Relaxed crystal structures

Bi2In2Se5 (P3m1), relaxed in r2SCAN+rVV10:
{"group": "P3m1", "cell": {"a": 4.09, "c": 18.23}, "sites": [["Se", "1a", 0, 0, 0], ["Bi", "1b", "1/3", "2/3", 0.0865], ["Se", "1c", "2/3", "1/3", 0.1938], ["Bi", "1a", 0, 0, 0.3011], ["Se", "1b", "1/3", "2/3", 0.3877], ["Se", "1c", "2/3", "1/3", 0.5482], ["In", "1a", 0, 0, 0.6156], ["In", "1a", 0, 0, 0.7686], ["Se", "1c", "2/3", "1/3", 0.836]]}

InSb2Se3 (C2/m), relaxed in r2SCAN+rVV10:
{"group": "C2/m", "cell": {"a": 33.081, "b": 4.049, "c": 6.433, "beta": 118.19}, "sites": [["In", "4i", 0.628, 0, -0.1229], ["Sb", "4i", 0.0167, 0, 0.831], ["Sb", "4i", 0.7678, 0, 0.1826], ["Se", "4i", 0.5705, 0, 0.0841], ["Se", "4i", 0.1012, 0, 0.5983], ["Se", "4i", 0.6999, 0, 0.2743]]}

In2GeSiSe6 (P31m), relaxed in r2SCAN+rVV10:
{"group": "P31m", "cell": {"a": 6.56, "c": 6.788}, "sites": [["In", "2b", "1/3", "2/3", 0], ["Ge", "1a", 0, 0, 0.1629], ["Si", "1a", 0, 0, 0.8214], ["Se", "3c", 0.3459, 0, 0.2599], ["Se", "3c", 0.6642, 0, 0.7368]]}
